Relaxed surfaces of Mo9N36Be4Si14Li7 (Amm2)

Miller indices refer to the conventional cell with roughly a = 30.7 Å, b = 8.6 Å, c = 5.0 Å. A slab's termination, or an adsorbate's site, needn't be the most stable one. Unless it was free, the lattice is the bulk crystal's, which may come from another functional.

A (100) slab (8 Be, 14 Li, 18 Mo, 72 N and 28 Si atoms), relaxed in r2SCAN+rVV10:
140
Lattice="-2.4922 4.3167 0 -7.4768 -4.3167 0 0 0 45.4486" pbc="T T F"
Li -4.979 -0.012 7.66
N -6.614 0.003 9.037
N -4.176 1.41 9.038
N -6.641 -2.877 9.071
N -4.169 -1.414 9.052
N -1.67 -0.004 9.071
N -1.659 2.872 9.058
Si -8.314 -0.008 9.615
Si -0.831 1.436 9.625
Si -3.317 2.878 9.604
Si -5.836 -1.461 9.672
Si -3.298 0.005 9.684
Si -5.828 1.458 9.672
N -5.812 -1.433 11.346
N -8.293 -0.001 11.319
N -5.82 1.444 11.347
N -0.832 1.438 11.328
N -3.332 2.863 11.308
N -3.333 -0.001 11.357
Mo -4.995 -2.868 12.598
Mo -7.467 -1.441 12.59
Mo -4.994 -0.011 12.608
Mo -2.497 1.451 12.59
Mo -4.969 2.878 12.598
Mo -2.498 4.302 12.575
N -5.821 -1.443 13.83
N -8.313 -0.002 13.824
N -3.321 0.002 13.835
N -5.816 1.44 13.837
N -0.829 1.435 13.823
N -3.32 2.879 13.818
Be -5.816 -1.437 15.535
Be -3.32 2.881 15.528
Si -8.308 -0.005 15.561
Si -3.322 -0.004 15.569
Si -5.82 1.438 15.571
Si -0.835 1.436 15.56
N -6.666 -2.912 16.141
N -9.107 -1.442 16.128
N -4.123 -1.439 16.138
N -6.666 0.026 16.134
N -1.677 0.026 16.133
N -4.172 1.408 16.145
Li -7.476 -4.309 17.681
Li -5.068 -2.829 17.684
Li -7.393 -1.484 17.681
Li -4.979 0.004 17.686
Li -2.573 1.492 17.682
Li -4.898 2.832 17.685
N -5.792 -1.399 19.176
N -8.285 -0.024 19.182
N -3.301 -0.024 19.183
N -5.847 1.445 19.183
N -0.863 1.446 19.182
N -3.3 2.918 19.176
Be -6.644 -2.875 19.795
Si -9.131 -1.432 19.773
Si -4.146 -1.432 19.774
Si -6.644 0.009 19.774
Si -1.659 0.01 19.773
Be -4.152 1.442 19.796
N -6.642 -2.871 21.494
N -9.135 -1.433 21.501
N -4.151 -1.433 21.501
N -6.642 0.005 21.501
N -1.657 0.005 21.501
N -4.15 1.446 21.494
Mo -7.46 -4.288 22.724
Mo -5.007 -2.872 22.724
Mo -7.46 -1.456 22.724
Mo -4.967 0.029 22.724
Mo -2.514 1.445 22.724
Mo -4.968 2.86 22.724
N -9.135 -1.433 23.947
N -4.151 -1.433 23.948
N -6.642 0.005 23.948
N -1.657 0.005 23.947
N -6.642 -2.871 23.954
N -4.15 1.445 23.954
Be -6.644 -2.875 25.653
Si -9.131 -1.432 25.675
Si -4.147 -1.432 25.675
Si -6.644 0.01 25.675
Si -1.659 0.009 25.675
Be -4.152 1.442 25.653
N -5.792 -1.399 26.273
N -8.286 -0.024 26.266
N -3.301 -0.024 26.266
N -5.847 1.446 26.266
N -0.862 1.445 26.265
N -3.3 2.918 26.273
Li -7.471 -4.312 27.762
Li -5.065 -2.825 27.767
Li -7.39 -1.485 27.764
Li -4.983 0.007 27.768
Li -2.576 1.488 27.765
Li -4.901 2.833 27.768
N -6.665 -2.909 29.304
N -9.108 -1.439 29.31
N -4.122 -1.442 29.321
N -6.662 0.026 29.316
N -1.681 0.026 29.315
N -4.173 1.405 29.308
Be -5.813 -1.436 29.92
Si -8.307 -0.004 29.879
Si -3.324 -0.005 29.888
Si -5.819 1.436 29.889
Si -0.836 1.438 29.878
Be -3.324 2.88 29.913
N -5.812 -1.438 31.631
N -8.306 0.002 31.613
N -3.329 -0.002 31.625
N -5.814 1.435 31.626
N -0.832 1.44 31.612
N -3.328 2.874 31.618
Mo -2.502 4.306 32.841
Mo -4.99 -2.866 32.858
Mo -7.461 -1.439 32.851
Mo -4.991 -0.015 32.874
Mo -2.502 1.448 32.851
Mo -4.975 2.876 32.858
N -5.824 -1.454 34.141
N -8.317 -0.001 34.091
N -3.308 -0.001 34.13
N -5.816 1.438 34.12
N -0.835 1.444 34.102
N -3.32 2.884 34.103
Si -5.809 -1.439 35.845
Si -8.282 0.005 35.765
Si -3.329 -0.008 35.833
Si -5.816 1.436 35.824
Si -0.844 1.458 35.777
Si -3.343 2.856 35.776
N -6.668 -2.907 36.411
N -4.151 -1.445 36.391
N -6.655 -0.004 36.377
N -1.63 0.003 36.411
N -4.149 1.439 36.378
N -1.677 2.903 36.396
Li -2.486 4.305 37.789
